Relaxed surfaces of ZnSnO3 (R-3)

Miller indices refer to the conventional cell with roughly a = 5.3 Å, c = 14.1 Å. A slab's termination, or an adsorbate's site, needn't be the most stable one. Unless it was free, the lattice is the bulk crystal's, which may come from another functional.

A (11-23) slab (30 O, 10 Sn and 10 Zn atoms), relaxed in r2SCAN:
50
Lattice="5.5965 0 0 2.5092 8.8295 0 0 0 25.3766" pbc="T T F"
O 4.853 6.441 7.678
Zn 6.698 6.083 7.771
O 3.204 0.631 7.877
O 4.052 3.244 7.948
O 0.649 1.238 8.013
Sn 2.259 2.442 8.093
Sn 4.181 8.25 8.232
O 1.332 4.271 8.339
O 2.295 7.429 8.307
Zn 4.348 4.886 8.871
Zn 4.796 1.782 9.244
O 2.377 2.483 10.131
O 3.169 5.536 10.313
O 4.05 8.201 10.269
O 6.116 6.122 10.41
Sn 2.121 7.38 10.353
O 5.261 3.417 10.504
Sn 1.545 4.294 10.485
O 4.396 0.372 10.709
Zn 2.227 0.951 11.365
Zn 4.658 6.626 11.724
O 2.472 7.293 12.398
Sn 5.103 3.289 12.53
O 1.409 4.215 12.535
O 0.696 1.545 12.591
Sn 4.737 0.276 12.846
O 3.547 2.021 12.786
O 5.343 8.18 12.842
O 4.281 5.102 12.979
Zn 2.094 5.769 13.653
Zn 2.017 2.615 14.012
O 5.444 3.193 14.667
O 4.579 0.148 14.873
Sn 5.208 8.101 14.892
Sn 4.632 5.015 15.024
O 6.234 6.272 14.966
O 2.703 4.194 15.107
O 3.583 6.859 15.063
O 1.866 1.082 15.245
Zn 5.044 1.783 16.133
Zn 2.405 7.509 16.506
O 5.42 8.124 17.038
Sn 2.571 4.145 17.145
O 4.458 4.966 17.07
Sn 1.984 1.123 17.283
O 0.191 0.322 17.428
O 3.595 2.327 17.364
O 1.039 2.934 17.499
Zn 5.651 6.311 17.606
O 1.899 5.954 17.698

A (10-17) slab (36 O, 12 Sn and 12 Zn atoms), relaxed in r2SCAN:
60
Lattice="5.2995 0 0 -2.6498 11.6893 0 0 0 26.1637" pbc="T T F"
O -0.957 9.104 7.218
O 1.934 10.383 7.687
Zn 0.115 0.344 8.137
O 2.011 0.378 8.273
Sn 2.853 8.577 8.399
Sn 0.116 10.174 8.501
O 3.423 6.659 8.664
O 4.495 1.856 8.886
O 0.998 8.339 9.165
O 1.957 3.232 9.512
Zn -0.116 6.775 9.514
Zn 2.772 5.017 9.593
Sn 2.805 1.325 9.95
O -1.456 9.647 9.887
O -0.623 4.757 10.219
O 0.921 11.088 10.294
Sn 0.163 2.863 10.383
O 1.03 1.052 10.931
O 1.62 6.057 10.884
Zn 2.772 10.95 11.063
O -0.775 7.29 11.45
Zn 0.014 9.216 11.38
O 3.806 2.264 11.553
Sn 0.039 5.434 12.138
O 1.867 8.948 12.082
O 0.808 3.56 12.289
Sn 2.674 7.076 12.293
O -1.085 10.359 12.61
Zn 2.723 3.338 12.887
O 3.492 5.225 12.953
O 1.808 11.593 13.211
Zn -0.074 1.791 13.276
O 1.085 6.46 13.554
O 1.842 1.569 13.874
Sn 2.625 9.743 13.871
Sn -0.039 11.385 14.026
O 3.433 7.871 14.081
O 4.144 2.865 14.611
O 0.775 9.528 14.714
Zn -0.014 7.603 14.784
Zn 2.528 5.868 15.101
O 1.619 4.077 15.233
O -1.62 10.762 15.28
Sn 2.487 2.266 15.781
O 3.273 0.372 15.944
O -0.921 5.731 15.87
Sn -0.156 3.804 16.214
O 1.456 7.171 16.277
Zn 5.177 0.113 16.57
O 0.693 1.897 16.652
Zn 0.116 10.043 16.65
O -0.998 8.48 16.999
O 3.454 3.273 17.278
O 1.876 10.16 17.5
Sn -0.116 6.645 17.662
Sn 2.447 8.241 17.765
O 0.638 4.751 17.89
Zn 2.535 4.785 18.026
O 3.366 6.436 18.477
O 0.957 7.714 18.945

A (10-14) slab (24 O, 8 Sn and 8 Zn atoms), relaxed in r2SCAN:
40
Lattice="5.2995 0 0 0 7.7075 0 0 0 25.3584" pbc="T T F"
O 1.747 5.939 7.123
O 0.851 3.129 7.981
O 4.682 7.133 8.022
Sn 0.288 5.085 8.137
Zn 0.189 1.208 8.451
Sn 2.852 6.61 8.634
O 3.721 4.671 8.737
Zn 2.606 3.048 8.816
O 2.071 0.797 8.977
O 4.307 1.971 9.913
O 1.266 5.689 9.851
O 3.533 6.846 10.697
O 1.924 3.006 10.812
Sn 2.746 1.005 10.957
Zn 2.662 4.89 11.26
Zn 0.121 6.536 11.286
Sn 0.069 2.563 11.562
O 0.906 0.635 11.716
O 4.54 4.425 11.83
O 3.767 1.637 12.613
O 1.532 5.651 12.745
O 0.76 2.863 13.528
O 4.394 6.652 13.642
Sn 5.231 4.725 13.797
Zn 5.179 0.752 14.072
Zn 2.637 2.398 14.098
Sn 2.554 6.282 14.401
O 3.375 4.281 14.547
O 1.767 0.442 14.662
O 0.993 5.317 15.446
O 4.034 1.599 15.507
O 3.228 6.491 16.381
Zn 2.694 4.24 16.542
O 1.579 2.617 16.621
Sn 2.448 0.678 16.724
Zn 5.11 6.08 16.907
Sn 5.011 2.203 17.222
O 0.618 0.154 17.337
O 4.448 4.159 17.378
O 3.553 1.349 18.235

A (22-43) slab (54 O, 18 Sn and 18 Zn atoms), relaxed in r2SCAN:
90
Lattice="9.1791 0 0 1.5298 9.7394 0 0 0 25.8719" pbc="T T F"
O 7.648 1.426 7.063
O 4.526 1.555 7.413
O 1.811 1.666 7.483
Sn 3.09 0.164 7.815
Sn 6.184 0.486 7.89
Zn 1.454 7.749 8.039
O 6.25 8.728 8.001
Zn 9.181 1.557 8.136
O 1.706 5.923 8.436
O 3.151 8.608 8.395
O 9.003 8.601 8.388
O 7.724 5.873 8.59
Zn 3.076 2.738 8.711
O 5.021 6.051 8.664
Sn 6.243 4.564 9.131
Sn 9.333 4.929 9.234
O 7.867 3.346 9.384
Zn 6.229 7.442 9.528
O 1.432 3.38 9.616
Zn 3.351 6.183 9.596
O 4.664 3.368 9.697
O 3.08 0.756 9.808
O 6.303 0.796 9.93
O 9.089 0.699 9.984
Sn 9.135 8.961 10.385
Sn 3.076 9.299 10.447
O 1.621 7.818 10.724
O 4.437 7.763 10.806
Zn 4.647 1.115 10.996
Zn 7.689 2.152 11.008
O 7.61 7.78 11.013
O 6.203 5.132 11.097
O 9.408 5.237 11.243
O 2.991 5.165 11.282
Sn 1.564 3.631 11.635
Sn 4.63 4.045 11.735
O 3.213 2.515 12.042
O 5.965 2.463 12.114
O 9.19 2.492 12.281
Zn 7.695 5.655 12.253
Zn 1.544 6.577 12.326
O 9.149 9.677 12.331
O 3.222 9.632 12.475
O 5.984 9.62 12.553
Sn 4.605 8.06 12.825
Sn 7.634 8.535 13.047
O 6.254 6.975 13.319
O 9.016 6.963 13.397
Zn 9.165 0.279 13.546
O 3.09 6.918 13.541
Zn 3.014 1.201 13.618
O 1.519 4.364 13.591
O 7.496 4.34 13.83
O 4.744 4.393 13.758
Sn 6.078 2.81 14.137
Sn 9.145 3.225 14.237
O 1.301 1.618 14.629
O 7.718 1.691 14.589
O 4.506 1.724 14.775
Zn 3.02 4.704 14.864
Zn 6.062 5.741 14.876
O 4.629 8.815 14.859
O 1.439 8.778 15.147
O 7.802 8.832 15.066
Sn 9.163 7.297 15.425
Sn 3.104 7.634 15.487
O 4.406 6.06 15.941
O 1.62 6.157 15.888
O 7.629 6.1 16.064
O 6.045 3.488 16.175
Zn 7.358 0.672 16.276
O 9.277 3.476 16.256
Zn 6.01 9.153 16.344
O 2.842 3.51 16.488
Sn 1.376 1.927 16.638
Sn 4.466 2.292 16.741
O 5.688 0.805 17.208
Zn 7.633 4.118 17.161
O 2.985 0.983 17.282
O 9.003 0.933 17.436
O 3.236 7.994 17.484
O 9.088 7.987 17.477
Zn 1.528 5.299 17.736
Zn 1.605 8.846 17.833
O 5.989 7.868 17.871
Sn 4.525 6.369 17.982
Sn 7.619 6.692 18.057
O 8.898 5.19 18.389
O 6.183 5.301 18.459
O 3.061 5.43 18.809

A (01-12) slab (18 O, 6 Sn and 6 Zn atoms), relaxed in r2SCAN:
30
Lattice="5.2995 0 0 0 5.5965 0 0 0 24.3469" pbc="T T F"
O 4.633 3.333 7.153
O 3.557 0.477 7.268
Sn 5.238 1.528 7.635
Zn 2.927 4.088 7.603
O 1.684 2.609 8.241
O 1.069 5.532 8.224
Sn 2.659 1.015 9.079
Zn 0.057 4.033 9.133
O 4.472 1.858 9.526
O 3.439 4.683 9.564
O 1.872 0.885 10.964
O 0.838 3.728 11.01
Zn 0.001 1.586 11.313
Sn 2.65 4.561 11.425
O 4.248 0.105 12.189
O 3.702 2.982 12.158
Sn 5.299 4.123 12.922
Zn 2.649 1.502 13.034
O 1.812 4.956 13.337
O 0.777 2.203 13.383
O 3.477 1.229 14.821
O 4.51 4 14.783
Zn 2.592 4.651 15.214
Sn 5.29 2.072 15.268
O 0.966 0.478 16.106
O 1.581 3.152 16.123
Sn 2.711 1.56 16.712
Zn 5.022 4.596 16.744
O 4.393 2.61 17.079
O 3.316 5.351 17.194

A (10-11) slab (18 O, 6 Sn and 6 Zn atoms), relaxed in r2SCAN:
30
Lattice="5.2995 0 0 -2.6498 4.9294 0 0 0 26.8959" pbc="T T F"
O 3.666 2.34 7.188
Zn 0.033 1.755 7.839
O 1.463 0.354 8.01
Sn 2.914 3.68 8.353
O 0.98 3.322 8.546
O 4.589 0.698 9.441
Sn 0.095 4.886 9.613
O -1.426 3.457 10.124
Zn 0.013 1.937 10.843
O 1.948 1.293 10.984
O 0.817 3.885 11.414
Zn 2.687 3.236 11.779
O 4.258 1.64 12.483
Sn 2.656 0.307 12.729
O -1.792 4.4 13.162
O 1.792 1.954 13.733
Sn -0.007 1.118 14.167
O 1.041 4.714 14.412
Zn 2.613 3.118 15.117
O -0.817 2.468 15.482
O 0.701 0.132 15.912
Zn -0.013 4.417 16.053
O 1.426 2.897 16.772
Sn -0.095 1.468 17.283
O 3.36 0.727 17.455
O -0.98 3.032 18.35
Sn 2.385 2.674 18.543
O 1.187 1.07 18.885
Zn -0.033 4.599 19.057
O 1.634 4.014 19.708

A (12-35) slab (42 O, 14 Sn and 14 Zn atoms), relaxed in r2SCAN:
70
Lattice="5.5965 0 0 2.5092 13.7949 0 0 0 24.2565" pbc="T T F"
O 3.309 1.283 7.061
Sn 1.491 0.629 7.419
O 0.452 2.371 7.472
O 5.046 12.592 7.6
O 2.48 13.119 7.579
O 4.238 9.583 7.886
Zn 4.058 2.772 7.973
Zn 6.082 9.271 8.054
Sn 3.55 11.443 8.172
O 7.275 10.657 8.414
Zn 6.497 13.706 8.605
O 3.496 6.518 8.698
O 2.644 3.902 8.864
Sn 1.701 5.755 8.914
O 6.367 7.579 8.896
O 5.647 4.623 9.095
Zn 3.773 8.294 9.341
O 1.831 0.935 9.433
Sn 1.004 2.79 9.446
O 4.696 1.906 9.715
O 3.451 11.736 10.201
Zn 4.244 5.38 10.278
Sn 7.132 10.93 10.449
O 6.28 12.758 10.456
O 5.528 9.7 10.645
O 2.601 9.124 10.671
O 1.81 6.065 10.933
Sn 6.591 7.925 11.016
Zn 4.135 13.513 10.963
O 4.711 7.093 11.215
O 0.88 3.077 11.489
Sn 4.558 2.188 11.696
O 3.769 4.082 11.762
Zn 4.113 10.49 11.868
O 0.114 0.469 12.085
O 2.973 1.006 12.171
Zn 1.484 4.779 12.388
O 7.424 11.188 12.495
Sn 6.635 13.082 12.561
O 4.717 12.192 12.767
O 6.482 8.176 13.041
Sn 4.602 7.345 13.241
Zn 1.462 1.756 13.294
O 3.786 9.204 13.324
O 5.665 5.57 13.612
O 2.996 6.146 13.586
O 4.913 2.512 13.801
Sn 4.061 4.339 13.808
Zn 6.949 9.889 13.979
O 2.145 3.533 14.056
O 6.497 13.363 14.542
O 1.256 0.539 14.824
Sn 4.593 12.48 14.81
Zn 1.823 6.975 14.915
O 5.546 10.646 15.161
Sn 3.896 9.514 15.343
O 4.826 7.691 15.36
O 2.952 11.367 15.392
O 2.1 8.751 15.558
Zn 4.696 1.563 15.651
O 3.918 4.612 15.842
Sn 2.047 3.826 16.085
Zn 5.111 5.998 16.203
Zn 7.135 12.497 16.283
O 1.358 5.686 16.371
O 3.117 2.151 16.678
O 0.55 2.677 16.656
Sn 1.596 0.846 16.838
O 5.144 12.898 16.784
O 5.375 0.192 17.195
